Relaxed structures from a DFT study of the etch step (*Si)2Ge(OH)2 + H2O(g) + H2O(g) → (*Si)Ge(OH)3 + *SiH + H2O(g) (H2O breaking the Ge-Si back bond, with a second H2O as the proton's relay; once the site has reacted with 1 H2O) on Si0.5Ge0.5(100)-(2×1), with one H on each dimer atom

They can include metastable forms, forms that only their symmetry keeps from distorting, and reference structures, such as a clean host or a free molecule. Many lattices were held, and may come from another functional. Learned potentials proposed many of the starting structures, and made any amorphous part.

A slab (28 Ge, 24 H, 1 O and 28 Si atoms), relaxed in r2SCAN+rVV10 with the first 32 atoms held:
81
Lattice="11.0667 0 0 0 11.0667 0 0 0 25" pbc="T T F"
H 3.598 0.842 6.015
H 9.121 0.841 6.005
H 4.704 1.916 6.021
H 10.257 1.954 6.036
H 0.807 3.582 6.037
H 6.372 3.599 6.016
H 1.93 4.685 6.029
H 7.483 4.721 6.046
H 9.133 6.326 6.044
H 3.584 6.371 6
H 4.724 7.489 6.036
H 10.237 7.505 6.044
H 0.831 9.102 6.049
H 6.342 9.119 6.042
H 1.928 10.234 6.016
H 7.467 10.225 6.018
Ge 2.767 0 6.959
Ge 8.3 0 6.959
Si 0 2.767 6.959
Ge 5.533 2.767 6.959
Ge 2.767 5.533 6.959
Si 8.3 5.533 6.959
Si 0 8.3 6.959
Si 5.533 8.3 6.959
Si 1.383 1.383 8.343
Ge 6.917 1.383 8.343
Si 4.15 4.15 8.343
Ge 9.683 4.15 8.343
Si 1.383 6.917 8.343
Si 6.917 6.917 8.343
Ge 4.15 9.683 8.343
Ge 9.683 9.683 8.343
Si 2.724 2.807 9.675
Si 0.056 5.511 9.706
Ge 5.533 5.535 9.728
Ge 2.749 8.281 9.746
Si 8.256 8.301 9.69
Si 5.549 11.048 9.719
Ge 11.064 0.046 9.765
Ge 8.332 2.744 9.791
Ge 4.115 1.384 10.994
Ge 9.665 6.897 10.991
Si 1.368 4.124 11.139
Si 6.934 4.165 11.071
Si 1.392 9.702 11.07
Si 9.716 1.402 11.235
Ge 4.155 6.919 11.227
Ge 6.905 9.666 11.175
Ge 5.534 2.775 12.378
Si 8.28 5.542 12.369
Ge 11.045 8.322 12.38
Si 2.767 11.053 12.368
Ge 8.338 -0.001 12.642
Si 0.038 2.76 12.586
Ge 2.728 5.488 12.626
Si 5.529 8.307 12.647
Si 1.46 1.287 13.83
Si 6.969 6.831 13.844
Si 4.08 9.775 13.85
Ge 9.633 4.231 13.868
Ge 1.287 6.98 13.944
Si 9.778 9.627 13.929
Ge 6.825 1.435 13.95
Ge 4.227 4.078 13.964
Si 4.993 0.447 15.13
Si 6.063 5.081 15.136
Ge 8.782 7.773 15.108
Ge 2.265 8.874 15.14
Si 0.512 10.597 15.082
Ge 3.259 2.176 15.16
Ge 7.773 3.323 15.18
Si 10.531 6.038 15.154
H 5.342 0.032 16.518
H 5.715 5.498 16.524
H 0.168 11.011 16.475
H 2.823 2.517 16.602
H 8.187 2.98 16.629
H 10.855 5.656 16.56
H 2.663 8.538 16.595
O 8.12 8.156 16.745
H 8.789 8.552 17.313

A slab (28 Ge, 24 H, 1 O and 28 Si atoms), relaxed in r2SCAN+rVV10 with the first 32 atoms held:
81
Lattice="11.0667 0 0 0 11.0667 0 0 0 25" pbc="T T F"
H 3.598 0.842 6.015
H 9.121 0.841 6.005
H 4.704 1.916 6.021
H 10.257 1.954 6.036
H 0.807 3.582 6.037
H 6.372 3.599 6.016
H 1.93 4.685 6.029
H 7.483 4.721 6.046
H 9.133 6.326 6.044
H 3.584 6.371 6
H 4.724 7.489 6.036
H 10.237 7.505 6.044
H 0.831 9.102 6.049
H 6.342 9.119 6.042
H 1.928 10.234 6.016
H 7.467 10.225 6.018
Ge 2.767 0 6.959
Ge 8.3 0 6.959
Si 0 2.767 6.959
Ge 5.533 2.767 6.959
Ge 2.767 5.533 6.959
Si 8.3 5.533 6.959
Si 0 8.3 6.959
Si 5.533 8.3 6.959
Si 1.383 1.383 8.343
Ge 6.917 1.383 8.343
Si 4.15 4.15 8.343
Ge 9.683 4.15 8.343
Si 1.383 6.917 8.343
Si 6.917 6.917 8.343
Ge 4.15 9.683 8.343
Ge 9.683 9.683 8.343
Si 2.724 2.807 9.675
Si 0.055 5.511 9.706
Ge 5.532 5.536 9.729
Ge 2.749 8.282 9.744
Si 8.256 8.301 9.69
Si 5.549 11.047 9.72
Ge 11.064 0.046 9.765
Ge 8.33 2.745 9.793
Ge 4.115 1.384 10.994
Ge 9.665 6.897 10.992
Si 1.367 4.123 11.139
Si 6.934 4.169 11.073
Si 1.394 9.703 11.068
Si 9.715 1.402 11.235
Ge 4.154 6.921 11.226
Ge 6.905 9.665 11.176
Ge 5.535 2.776 12.378
Si 8.282 5.545 12.373
Ge 11.049 8.322 12.378
Si 2.767 11.053 12.369
Si 0.04 2.76 12.588
Ge 2.727 5.49 12.625
Si 5.527 8.307 12.647
Ge 8.34 11.063 12.642
Si 1.458 1.283 13.832
Si 6.972 6.839 13.847
Ge 6.826 1.434 13.947
Ge 9.637 4.234 13.868
Ge 1.287 6.983 13.946
Si 9.786 9.629 13.926
Si 4.08 9.775 13.85
Ge 4.222 4.076 13.964
Si 4.995 0.447 15.129
Si 6.066 5.077 15.124
Ge 8.799 7.794 15.11
Ge 2.265 8.876 15.144
Si 0.511 10.597 15.094
Ge 3.259 2.172 15.16
Ge 7.778 3.32 15.175
Si 10.531 6.041 15.158
H 5.346 0.031 16.517
H 5.728 5.495 16.518
H 0.165 11.016 16.482
H 2.824 2.515 16.603
H 8.184 2.985 16.628
H 10.854 5.658 16.563
H 2.672 8.535 16.596
O 8.33 8.374 16.755
H 7.878 7.686 17.256

A slab (28 Ge, 26 H, 2 O and 28 Si atoms), relaxed in r2SCAN+rVV10 with the first 32 atoms held:
84
Lattice="11.0667 0 0 0 11.0667 0 0 0 25" pbc="T T F"
H 3.598 0.842 6.015
H 9.121 0.841 6.005
H 4.704 1.916 6.021
H 10.257 1.954 6.036
H 0.807 3.582 6.037
H 6.372 3.599 6.016
H 1.93 4.685 6.029
H 7.483 4.721 6.046
H 9.133 6.326 6.044
H 3.584 6.371 6
H 4.724 7.489 6.036
H 10.237 7.505 6.044
H 0.831 9.102 6.049
H 6.342 9.119 6.042
H 1.928 10.234 6.016
H 7.467 10.225 6.018
Ge 2.767 0 6.959
Ge 8.3 0 6.959
Si 0 2.767 6.959
Ge 5.533 2.767 6.959
Ge 2.767 5.533 6.959
Si 8.3 5.533 6.959
Si 0 8.3 6.959
Si 5.533 8.3 6.959
Si 1.383 1.383 8.343
Ge 6.917 1.383 8.343
Si 4.15 4.15 8.343
Ge 9.683 4.15 8.343
Si 1.383 6.917 8.343
Si 6.917 6.917 8.343
Ge 4.15 9.683 8.343
Ge 9.683 9.683 8.343
Si 2.725 2.806 9.675
Si 0.058 5.509 9.706
Ge 5.555 5.525 9.726
Ge 2.739 8.285 9.743
Si 8.252 8.305 9.691
Si 5.548 11.048 9.721
Ge 0.006 0.024 9.766
Ge 8.326 2.755 9.789
Ge 4.115 1.383 10.997
Ge 9.665 6.899 10.985
Si 1.372 4.124 11.137
Si 6.959 4.18 11.107
Si 1.379 9.677 11.105
Si 9.71 1.393 11.193
Ge 4.168 6.927 11.183
Ge 6.902 9.667 11.182
Ge 5.54 2.777 12.381
Si 8.321 5.573 12.416
Ge 11.009 8.288 12.429
Si 2.766 11.045 12.374
Si 0.027 2.727 12.543
Ge 8.337 0.028 12.625
Ge 2.76 5.511 12.584
Si 5.503 8.304 12.633
Si 1.454 1.291 13.815
Si 6.934 6.832 13.841
Ge 4.221 4.089 13.947
Ge 9.655 4.181 13.855
Ge 1.329 6.973 13.939
Si 9.784 9.679 13.924
Si 4.083 9.782 13.865
Ge 6.818 1.436 13.961
Si 4.984 0.46 15.143
Ge 3.253 2.185 15.129
Si 6.057 5.072 15.137
Si 0.521 10.616 15.098
Ge 7.778 3.32 15.183
Si 0.13 5.375 15.23
Ge 8.216 8.367 15.182
Ge 2.267 8.883 15.154
H 1.119 4.386 15.744
O 6.985 9.553 15.758
H 5.714 5.494 16.526
H 10.554 5.933 16.455
H 0.17 11.034 16.486
H 5.214 0.161 16.581
H 2.807 2.536 16.567
H 8.194 2.987 16.634
H 2.66 8.538 16.608
H 6.971 9.529 16.723
H 9.409 7.107 16.766
O 8.728 7.792 16.796

A slab (28 Ge, 26 H, 2 O and 28 Si atoms), relaxed in r2SCAN+rVV10 with the first 32 atoms held:
84
Lattice="11.0667 0 0 0 11.0667 0 0 0 25" pbc="T T F"
H 3.598 0.842 6.015
H 9.121 0.841 6.005
H 4.704 1.916 6.021
H 10.257 1.954 6.036
H 0.807 3.582 6.037
H 6.372 3.599 6.016
H 1.93 4.685 6.029
H 7.483 4.721 6.046
H 9.133 6.326 6.044
H 3.584 6.371 6
H 4.724 7.489 6.036
H 10.237 7.505 6.044
H 0.831 9.102 6.049
H 6.342 9.119 6.042
H 1.928 10.234 6.016
H 7.467 10.225 6.018
Ge 2.767 0 6.959
Ge 8.3 0 6.959
Si 0 2.767 6.959
Ge 5.533 2.767 6.959
Ge 2.767 5.533 6.959
Si 8.3 5.533 6.959
Si 0 8.3 6.959
Si 5.533 8.3 6.959
Si 1.383 1.383 8.343
Ge 6.917 1.383 8.343
Si 4.15 4.15 8.343
Ge 9.683 4.15 8.343
Si 1.383 6.917 8.343
Si 6.917 6.917 8.343
Ge 4.15 9.683 8.343
Ge 9.683 9.683 8.343
Si 2.724 2.807 9.676
Si 0.058 5.508 9.707
Ge 5.555 5.525 9.726
Ge 2.738 8.286 9.741
Si 8.253 8.305 9.692
Si 5.547 11.049 9.72
Ge 0.005 0.025 9.767
Ge 8.326 2.756 9.788
Ge 4.117 1.387 10.997
Ge 9.663 6.896 10.987
Si 1.37 4.124 11.141
Si 6.962 4.181 11.108
Si 1.378 9.675 11.106
Si 9.713 1.398 11.193
Ge 4.163 6.924 11.179
Ge 6.902 9.669 11.18
Ge 5.543 2.78 12.383
Si 8.324 5.571 12.423
Ge 11.015 8.279 12.431
Si 2.763 11.05 12.371
Ge 8.334 0.037 12.619
Si 0.018 2.738 12.552
Ge 2.756 5.515 12.586
Si 5.496 8.305 12.621
Si 1.454 1.299 13.814
Si 6.92 6.835 13.83
Ge 4.222 4.092 13.947
Ge 9.663 4.199 13.882
Si 9.79 9.69 13.906
Si 4.082 9.784 13.855
Ge 6.824 1.442 13.963
Ge 1.318 6.959 13.954
Si 4.988 0.46 15.134
Ge 3.258 2.184 15.131
Si 6.057 5.076 15.139
Ge 8.235 8.351 15.129
Ge 2.268 8.877 15.143
Si 0.527 10.616 15.092
Ge 7.779 3.325 15.19
Si 0.175 5.335 15.268
H 1.215 4.31 15.57
O 7.132 9.606 15.829
H 5.708 5.504 16.524
H 0.171 11.024 16.484
H 5.222 0.136 16.567
H 2.819 2.526 16.573
H 8.176 2.988 16.645
H 10.7 5.81 16.561
O 8.806 7.433 16.564
H 2.665 8.551 16.603
H 6.641 9.235 16.574
H 9.445 7.935 17.082

A slab (28 Ge, 26 H, 2 O and 28 Si atoms), relaxed in r2SCAN+rVV10 with the first 32 atoms held:
84
Lattice="11.0667 0 0 0 11.0667 0 0 0 25" pbc="T T F"
H 3.598 0.842 6.015
H 9.121 0.841 6.005
H 4.704 1.916 6.021
H 10.257 1.954 6.036
H 0.807 3.582 6.037
H 6.372 3.599 6.016
H 1.93 4.685 6.029
H 7.483 4.721 6.046
H 9.133 6.326 6.044
H 3.584 6.371 6
H 4.724 7.489 6.036
H 10.237 7.505 6.044
H 0.831 9.102 6.049
H 6.342 9.119 6.042
H 1.928 10.234 6.016
H 7.467 10.225 6.018
Ge 2.767 0 6.959
Ge 8.3 0 6.959
Si 0 2.767 6.959
Ge 5.533 2.767 6.959
Ge 2.767 5.533 6.959
Si 8.3 5.533 6.959
Si 0 8.3 6.959
Si 5.533 8.3 6.959
Si 1.383 1.383 8.343
Ge 6.917 1.383 8.343
Si 4.15 4.15 8.343
Ge 9.683 4.15 8.343
Si 1.383 6.917 8.343
Si 6.917 6.917 8.343
Ge 4.15 9.683 8.343
Ge 9.683 9.683 8.343
Si 2.719 2.811 9.677
Si 0.057 5.509 9.709
Ge 5.559 5.523 9.727
Ge 2.735 8.285 9.742
Si 8.255 8.302 9.692
Si 5.547 11.05 9.717
Ge 0.008 0.022 9.767
Ge 8.329 2.755 9.788
Ge 4.112 1.385 10.991
Ge 9.664 6.897 10.994
Si 1.367 4.127 11.147
Si 6.971 4.184 11.112
Si 1.372 9.668 11.113
Si 9.722 1.402 11.19
Ge 4.159 6.919 11.173
Ge 6.902 9.669 11.173
Ge 5.535 2.785 12.37
Si 8.326 5.576 12.438
Si 2.76 11.049 12.367
Ge 11.006 8.277 12.452
Ge 8.341 0.036 12.603
Si 0.015 2.742 12.56
Ge 2.748 5.524 12.592
Si 5.489 8.306 12.606
Si 1.454 1.293 13.816
Si 6.902 6.848 13.822
Si 4.071 9.771 13.845
Ge 6.827 1.447 13.94
Ge 4.223 4.094 13.943
Ge 9.664 4.204 13.906
Si 9.767 9.693 13.922
Ge 1.308 6.957 13.983
Si 4.981 0.458 15.105
Ge 3.259 2.188 15.133
Si 6.052 5.083 15.136
Si 0.518 10.616 15.094
Ge 7.769 3.329 15.189
Ge 8.286 8.265 15.158
Ge 2.263 8.881 15.156
H 1.323 4.207 15.285
Si 0.254 5.252 15.272
O 9.157 7.091 16.203
H 7.311 10.128 16.197
O 7.322 9.179 16.369
H 5.312 0.073 16.507
H 5.702 5.504 16.522
H 0.17 11.036 16.484
H 2.842 2.507 16.585
H 8.149 2.973 16.645
H 2.672 8.568 16.613
H 11.006 5.509 16.693
H 9.382 7.491 17.051

A slab (28 Ge, 30 H, 4 O and 28 Si atoms), relaxed in r2SCAN+rVV10 with the first 32 atoms held:
90
Lattice="11.0667 0 0 0 11.0667 0 0 0 27.5" pbc="T T F"
H 3.598 0.842 6.015
H 9.121 0.841 6.005
H 4.704 1.916 6.021
H 10.257 1.954 6.036
H 0.807 3.582 6.037
H 6.372 3.599 6.017
H 1.93 4.685 6.029
H 7.483 4.721 6.046
H 9.133 6.326 6.044
H 3.584 6.371 6
H 4.724 7.489 6.036
H 10.237 7.505 6.044
H 0.831 9.102 6.049
H 6.342 9.119 6.042
H 1.928 10.234 6.017
H 7.467 10.225 6.018
Ge 2.767 0 6.959
Ge 8.3 0 6.959
Si 0 2.767 6.959
Ge 5.533 2.767 6.959
Ge 2.767 5.533 6.959
Si 8.3 5.533 6.959
Si 0 8.3 6.959
Si 5.533 8.3 6.959
Si 1.383 1.383 8.343
Ge 6.917 1.383 8.343
Si 4.15 4.15 8.343
Ge 9.683 4.15 8.343
Si 1.383 6.917 8.343
Si 6.917 6.917 8.343
Ge 4.15 9.683 8.343
Ge 9.683 9.683 8.343
Si 2.723 2.807 9.673
Si 0.057 5.512 9.706
Ge 5.554 5.526 9.725
Ge 2.731 8.289 9.745
Si 8.253 8.306 9.691
Si 5.552 11.048 9.719
Ge 0.005 0.024 9.767
Ge 8.327 2.751 9.787
Ge 4.115 1.383 10.989
Ge 9.667 6.905 10.988
Si 1.367 4.123 11.136
Si 6.956 4.172 11.1
Si 1.365 9.672 11.114
Si 9.711 1.394 11.197
Ge 4.167 6.93 11.176
Ge 6.917 9.68 11.182
Ge 5.534 2.777 12.379
Si 8.331 5.555 12.402
Si 2.765 11.046 12.362
Si 0.023 2.729 12.549
Ge 10.981 8.305 12.459
Ge 8.339 0.044 12.647
Ge 2.754 5.512 12.573
Si 5.513 8.312 12.611
Si 1.456 1.286 13.806
Si 6.927 6.812 13.8
Si 4.097 9.788 13.842
Ge 4.211 4.093 13.939
Ge 9.648 4.176 13.873
Ge 1.327 6.972 13.93
Ge 6.821 1.462 13.972
Si 9.779 9.716 13.983
Si 4.975 0.473 15.131
Ge 3.244 2.191 15.124
Si 6.046 5.082 15.122
Ge 8.21 8.323 15.145
Ge 2.292 8.875 15.127
Si 0.559 10.614 15.117
Ge 7.766 3.335 15.214
Si 0.156 5.357 15.225
H 1.154 4.356 15.696
O 6.95 9.442 15.822
H 7.937 10.944 16.323
O 8.747 0.407 16.42
H 5.692 5.545 16.496
H 10.626 5.891 16.486
H 0.344 11.041 16.524
H 5.218 0.144 16.562
H 2.799 2.527 16.566
H 2.697 8.526 16.58
H 6.491 9.01 16.555
H 8.156 3.065 16.676
H 9.277 6.852 16.665
O 8.749 7.659 16.745
H 9.196 11.028 17.166
H 9.452 8.899 17.887
O 9.715 9.701 18.381
H 10.657 9.603 18.548

A slab (28 Ge, 30 H, 4 O and 28 Si atoms), relaxed in r2SCAN+rVV10 with the first 32 atoms held:
90
Lattice="11.0667 0 0 0 11.0667 0 0 0 27.5" pbc="T T F"
H 3.598 0.842 6.015
H 9.121 0.841 6.005
H 4.704 1.916 6.021
H 10.257 1.954 6.036
H 0.807 3.582 6.037
H 6.372 3.599 6.017
H 1.93 4.685 6.029
H 7.483 4.721 6.046
H 9.133 6.326 6.044
H 3.584 6.371 6
H 4.724 7.489 6.036
H 10.237 7.505 6.044
H 0.831 9.102 6.049
H 6.342 9.119 6.042
H 1.928 10.234 6.017
H 7.467 10.225 6.018
Ge 2.767 0 6.959
Ge 8.3 0 6.959
Si 0 2.767 6.959
Ge 5.533 2.767 6.959
Ge 2.767 5.533 6.959
Si 8.3 5.533 6.959
Si 0 8.3 6.959
Si 5.533 8.3 6.959
Si 1.383 1.383 8.343
Ge 6.917 1.383 8.343
Si 4.15 4.15 8.343
Ge 9.683 4.15 8.343
Si 1.383 6.917 8.343
Si 6.917 6.917 8.343
Ge 4.15 9.683 8.343
Ge 9.683 9.683 8.343
Si 2.721 2.808 9.671
Si 0.048 5.509 9.705
Ge 5.557 5.525 9.731
Ge 2.749 8.282 9.726
Si 8.251 8.3 9.692
Si 5.552 11.039 9.714
Ge -0.001 0.037 9.762
Ge 8.323 2.769 9.812
Ge 4.124 1.384 10.974
Ge 9.669 6.907 10.995
Si 1.355 4.118 11.131
Si 6.97 4.224 11.149
Si 1.41 9.696 11.06
Si 9.696 1.38 11.217
Ge 4.149 6.911 11.176
Ge 6.89 9.648 11.181
Ge 5.546 2.764 12.36
Ge 0.009 8.304 12.366
Si 2.775 11.057 12.356
Si 8.34 5.63 12.497
Si 0.009 2.741 12.555
Ge 2.738 5.496 12.58
Si 5.465 8.297 12.623
Ge 8.325 11.044 12.639
Si 1.436 1.28 13.794
Ge 6.821 1.419 13.943
Ge 4.175 4.029 13.91
Ge 9.667 4.202 13.903
Si 6.83 6.836 13.899
Ge 1.318 6.968 13.924
Si 9.829 9.636 13.867
Si 4.061 9.774 13.858
H 9.196 8.562 14.677
Si 4.959 0.471 15.109
Ge 3.209 2.166 15.131
Si 5.987 4.984 15.099
Ge 2.257 8.872 15.145
Si 0.517 10.6 15.059
Ge 7.765 3.301 15.173
Si 11.063 5.543 15.294
H 0.922 4.65 16.049
Ge 7.147 8.028 15.954
O 7.683 9.755 16.108
H 10.244 6.316 16.26
H 0.155 11.047 16.439
H 5.269 0.113 16.526
H 5.642 5.364 16.499
O 5.451 8.248 16.515
H 2.782 2.522 16.572
H 8.137 2.968 16.635
H 2.621 8.555 16.61
H 6.961 10.217 16.562
O 7.989 7.076 17.178
H 5.219 7.566 17.156
H 9.182 9.632 17.321
H 8.692 7.616 17.597
H 10.605 9.317 17.837
O 9.676 9.114 17.982

A slab (28 Ge, 30 H, 4 O and 28 Si atoms), relaxed in r2SCAN+rVV10 with the first 32 atoms held:
90
Lattice="11.0667 0 0 0 11.0667 0 0 0 27.5" pbc="T T F"
H 3.598 0.842 6.015
H 9.121 0.841 6.005
H 4.704 1.916 6.021
H 10.257 1.954 6.036
H 0.807 3.582 6.037
H 6.372 3.599 6.017
H 1.93 4.685 6.029
H 7.483 4.721 6.046
H 9.133 6.326 6.044
H 3.584 6.371 6
H 4.724 7.489 6.036
H 10.237 7.505 6.044
H 0.831 9.102 6.049
H 6.342 9.119 6.042
H 1.928 10.234 6.017
H 7.467 10.225 6.018
Ge 2.767 0 6.959
Ge 8.3 0 6.959
Si 0 2.767 6.959
Ge 5.533 2.767 6.959
Ge 2.767 5.533 6.959
Si 8.3 5.533 6.959
Si 0 8.3 6.959
Si 5.533 8.3 6.959
Si 1.383 1.383 8.343
Ge 6.917 1.383 8.343
Si 4.15 4.15 8.343
Ge 9.683 4.15 8.343
Si 1.383 6.917 8.343
Si 6.917 6.917 8.343
Ge 4.15 9.683 8.343
Ge 9.683 9.683 8.343
Si 2.721 2.811 9.676
Si 0.057 5.512 9.708
Ge 5.554 5.525 9.727
Ge 2.732 8.287 9.74
Si 8.253 8.305 9.693
Si 5.55 11.049 9.717
Ge 0.006 0.023 9.767
Ge 8.328 2.752 9.785
Ge 4.117 1.386 10.988
Ge 9.667 6.903 10.994
Si 1.367 4.129 11.143
Si 6.964 4.176 11.104
Si 1.372 9.67 11.11
Si 9.714 1.399 11.193
Ge 4.153 6.921 11.174
Ge 6.903 9.671 11.178
Ge 5.536 2.782 12.377
Si 8.327 5.563 12.417
Si 2.765 11.049 12.36
Si 0.016 2.742 12.55
Ge 11.01 8.286 12.456
Ge 8.339 0.033 12.62
Ge 2.745 5.523 12.595
Si 5.485 8.307 12.605
Si 1.451 1.291 13.795
Si 6.901 6.826 13.796
Ge 4.213 4.089 13.946
Ge 9.669 4.208 13.894
Si 9.775 9.694 13.939
Si 4.074 9.779 13.85
Ge 6.822 1.443 13.954
Ge 1.312 6.966 13.981
Si 4.981 0.462 15.122
Ge 3.247 2.178 15.123
Si 6.049 5.078 15.13
Ge 8.265 8.257 15.116
Si 0.528 10.631 15.1
Ge 7.775 3.331 15.183
Ge 2.264 8.89 15.161
Si 0.214 5.298 15.283
H 1.275 4.256 15.417
O 7.146 9.441 15.972
O 8.937 7.226 16.392
H 0.215 0.047 16.471
H 5.249 0.12 16.547
H 5.711 5.517 16.515
H 6.484 8.965 16.489
H 2.813 2.509 16.569
H 8.164 2.988 16.645
H 2.679 8.57 16.615
H 10.856 5.652 16.653
H 9.514 7.757 16.992
H 8.012 10.526 17.03
H 8.797 0.776 17.291
O 8.633 10.966 17.654
O 10.411 8.93 17.93
H 9.857 9.746 17.904
H 10.48 8.694 18.86

A slab (28 Ge, 30 H, 4 O and 28 Si atoms), relaxed in r2SCAN+rVV10 with the first 32 atoms held:
90
Lattice="11.0667 0 0 0 11.0667 0 0 0 27.5" pbc="T T F"
H 3.598 0.842 6.015
H 9.121 0.841 6.005
H 4.704 1.916 6.021
H 10.257 1.954 6.036
H 0.807 3.582 6.037
H 6.372 3.599 6.017
H 1.93 4.685 6.029
H 7.483 4.721 6.046
H 9.133 6.326 6.044
H 3.584 6.371 6
H 4.724 7.489 6.036
H 10.237 7.505 6.044
H 0.831 9.102 6.049
H 6.342 9.119 6.042
H 1.928 10.234 6.017
H 7.467 10.225 6.018
Ge 2.767 0 6.959
Ge 8.3 0 6.959
Si 0 2.767 6.959
Ge 5.533 2.767 6.959
Ge 2.767 5.533 6.959
Si 8.3 5.533 6.959
Si 0 8.3 6.959
Si 5.533 8.3 6.959
Si 1.383 1.383 8.343
Ge 6.917 1.383 8.343
Si 4.15 4.15 8.343
Ge 9.683 4.15 8.343
Si 1.383 6.917 8.343
Si 6.917 6.917 8.343
Ge 4.15 9.683 8.343
Ge 9.683 9.683 8.343
Si 2.725 2.805 9.675
Si 0.057 5.509 9.706
Ge 5.554 5.527 9.727
Ge 2.74 8.285 9.744
Si 8.25 8.306 9.691
Si 5.548 11.047 9.72
Ge 0.006 0.025 9.764
Ge 8.324 2.76 9.787
Ge 4.116 1.383 10.996
Ge 9.658 6.895 10.984
Si 1.37 4.124 11.137
Si 6.957 4.183 11.11
Si 1.379 9.677 11.104
Si 9.709 1.397 11.186
Ge 4.17 6.929 11.184
Ge 6.901 9.667 11.184
Ge 5.539 2.778 12.381
Si 8.315 5.579 12.427
Ge 11.004 8.287 12.422
Si 2.766 11.046 12.375
Si 0.023 2.728 12.54
Ge 8.333 0.039 12.616
Ge 2.762 5.509 12.58
Si 5.504 8.302 12.639
Si 1.454 1.296 13.814
Ge 4.22 4.088 13.948
Ge 9.647 4.176 13.859
Si 6.935 6.843 13.863
Ge 1.322 6.971 13.93
Si 9.784 9.694 13.906
Si 4.085 9.785 13.868
Ge 6.815 1.436 13.962
Ge 3.255 2.181 15.131
Si 6.055 5.07 15.143
Ge 2.251 8.886 15.138
Si 0.513 10.624 15.093
Si 4.989 0.461 15.152
Ge 7.774 3.314 15.192
Si 0.161 5.339 15.215
Ge 8.216 8.414 15.172
H 1.176 4.342 15.655
O 7.093 9.631 15.81
H 6.416 9.208 16.397
H 5.704 5.473 16.535
H 10.646 5.841 16.496
H 0.164 11.03 16.484
H 5.225 0.152 16.584
H 2.805 2.534 16.568
H 8.188 2.985 16.643
H 9.568 7.055 16.558
H 2.607 8.533 16.604
O 8.868 7.705 16.717
H 4.556 7.958 17.151
O 5.345 8.416 17.457
H 7.848 7.119 17.987
H 5.884 7.758 17.96
O 7.157 6.817 18.622
H 7.449 7.128 19.484

A slab (28 Ge, 30 H, 4 O and 28 Si atoms), relaxed in r2SCAN+rVV10 with the first 32 atoms held:
90
Lattice="11.0667 0 0 0 11.0667 0 0 0 27.5" pbc="T T F"
H 3.598 0.842 6.015
H 9.121 0.841 6.005
H 4.704 1.916 6.021
H 10.257 1.954 6.036
H 0.807 3.582 6.037
H 6.372 3.599 6.017
H 1.93 4.685 6.029
H 7.483 4.721 6.046
H 9.133 6.326 6.044
H 3.584 6.371 6
H 4.724 7.489 6.036
H 10.237 7.505 6.044
H 0.831 9.102 6.049
H 6.342 9.119 6.042
H 1.928 10.234 6.017
H 7.467 10.225 6.018
Ge 2.767 0 6.959
Ge 8.3 0 6.959
Si 0 2.767 6.959
Ge 5.533 2.767 6.959
Ge 2.767 5.533 6.959
Si 8.3 5.533 6.959
Si 0 8.3 6.959
Si 5.533 8.3 6.959
Si 1.383 1.383 8.343
Ge 6.917 1.383 8.343
Si 4.15 4.15 8.343
Ge 9.683 4.15 8.343
Si 1.383 6.917 8.343
Si 6.917 6.917 8.343
Ge 4.15 9.683 8.343
Ge 9.683 9.683 8.343
Si 2.723 2.807 9.674
Si 0.057 5.509 9.706
Ge 5.553 5.528 9.728
Ge 2.742 8.284 9.744
Si 8.252 8.304 9.691
Si 5.547 11.047 9.719
Ge 0.006 0.023 9.765
Ge 8.325 2.759 9.786
Ge 4.114 1.383 10.994
Ge 9.661 6.897 10.986
Si 1.371 4.126 11.138
Si 6.959 4.184 11.109
Si 1.379 9.674 11.103
Si 9.711 1.398 11.187
Ge 4.166 6.926 11.189
Ge 6.899 9.665 11.18
Ge 5.535 2.782 12.377
Si 8.322 5.573 12.425
Ge 11.019 8.277 12.427
Si 2.761 11.049 12.372
Si 0.02 2.737 12.54
Ge 8.334 0.032 12.609
Ge 2.755 5.513 12.591
Si 5.505 8.302 12.638
Si 1.447 1.3 13.808
Ge 6.819 1.438 13.947
Ge 4.225 4.095 13.95
Ge 9.665 4.193 13.868
Si 6.933 6.831 13.856
Si 9.783 9.684 13.898
Si 4.076 9.781 13.863
Ge 1.308 6.95 13.956
Si 4.972 0.474 15.128
Ge 3.243 2.195 15.126
Ge 2.239 8.886 15.132
Si 0.506 10.625 15.082
Ge 7.784 3.313 15.177
Si 6.064 5.063 15.152
Ge 8.264 8.342 15.17
Si 0.133 5.356 15.278
H 1.158 4.341 15.657
O 6.984 9.489 15.796
H 5.724 5.466 16.544
H 10.583 5.89 16.512
H 0.156 11.032 16.475
H 5.221 0.157 16.562
H 2.808 2.528 16.572
H 8.186 2.962 16.629
H 2.584 8.572 16.614
H 7.311 9.931 16.596
O 8.983 7.661 16.652
H 5.676 8.602 16.685
O 5.267 8.142 17.449
H 8.546 8.053 17.434
H 4.337 8.393 17.432
H 6.597 8.732 18.463
O 7.504 9.094 18.576
H 7.641 9.226 19.517
